Relaxed structures: Fm-3m Rb2O(110) on Pm-3m Ca3BiN(110)

1 cell of Rb2O(110) on 1 of Ca3BiN(110), with [1-10] along [001]; the film is strained by +2.9% and +2.9% in the plane and −2.6% along its normal. The learned potential PET-MAD placed the film on the substrate, for up to three pairs of terminations. DFT then relaxed up to 6 Å on each side of the interface, with the rest of the substrate held and the rest of the film rigid, and the same atoms of each slab alone.

The interface (7 Bi, 21 Ca, 7 N, 8 O and 16 Rb atoms), relaxed in r2SCAN+rVV10:
59
Lattice="4.8769 0 0 0 6.897 0 0 0 56" pbc="T T F"
Ca 2.435 5.337 7.086
Ca 0.001 3.282 8.405
N 2.434 3.603 8.445
Bi 4.875 6.813 8.439
Ca 2.44 1.623 9.969
Ca 2.439 5.089 10.277
Ca 0.001 0.014 11.86
N 2.437 0.005 11.877
Bi 4.874 3.398 11.875
Ca 2.438 1.724 13.567
Ca 2.438 5.173 13.567
Bi 0 0 15.291
Ca 0 3.449 15.291
N 2.438 3.449 15.291
Ca 2.438 1.724 17.016
Ca 2.438 5.173 17.016
Ca 0 0 18.74
N 2.438 0 18.74
Bi 0 3.449 18.74
Ca 2.438 1.724 20.464
Ca 2.438 5.173 20.464
Bi 0 0 22.188
Ca 0 3.449 22.188
N 2.438 3.449 22.188
Ca 2.438 1.724 23.913
Ca 2.438 5.173 23.913
Ca 0 0.01 25.634
Bi 0 3.406 25.592
N 2.438 6.885 25.634
Ca 2.438 5.088 27.238
Ca 2.438 1.56 27.557
Ca 0 3.343 28.845
N 2.438 3.51 28.967
Bi 0 6.807 29.144
Ca 2.438 5.171 30.533
Rb 0.002 2.682 32.296
O 2.437 4.798 32.708
Rb 4.876 6.184 32.854
O 0.001 1.372 34.844
Rb 2.441 3.121 34.84
Rb 2.438 6.647 34.957
Rb 0.001 3.151 37.189
O 2.439 4.875 37.189
Rb 0.001 6.6 37.189
O 0.001 1.427 39.499
Rb 2.439 3.151 39.499
Rb 2.439 6.6 39.499
Rb 0.001 3.151 41.809
O 2.439 4.875 41.809
Rb 0.001 6.6 41.809
O 0.001 1.427 44.119
Rb 2.439 3.151 44.119
Rb 2.439 6.6 44.119
Rb 0.001 3.177 46.427
Rb 4.876 6.571 46.425
O 2.434 4.878 46.619
O 4.867 1.427 48.485
Rb 2.435 3.057 48.86
Rb 2.444 6.705 48.855

The strained slab of Fm-3m Rb2O(110) alone (8 O and 16 Rb atoms), relaxed in r2SCAN+rVV10:
24
Lattice="4.8769 0 0 0 6.897 0 0 0 30.24" pbc="T T F"
Rb 0.005 3.259 6.97
Rb 4.876 6.507 6.97
O 2.433 4.881 7.3
O 0.003 1.432 9.189
Rb 2.442 3.122 9.362
Rb 2.441 6.637 9.362
Rb 0.003 3.155 11.654
O 2.442 4.879 11.654
Rb 0.003 6.603 11.654
O 0.003 1.43 13.964
Rb 2.442 3.155 13.964
Rb 2.442 6.603 13.964
Rb 0.003 3.155 16.274
O 2.442 4.879 16.274
Rb 0.003 6.603 16.274
O 0.003 1.43 18.584
Rb 2.442 3.155 18.584
Rb 2.442 6.603 18.584
Rb 0.003 3.181 20.892
Rb 0.002 6.574 20.89
O 2.436 4.881 21.084
O 4.869 1.431 22.95
Rb 2.438 3.06 23.325
Rb 2.446 6.709 23.32
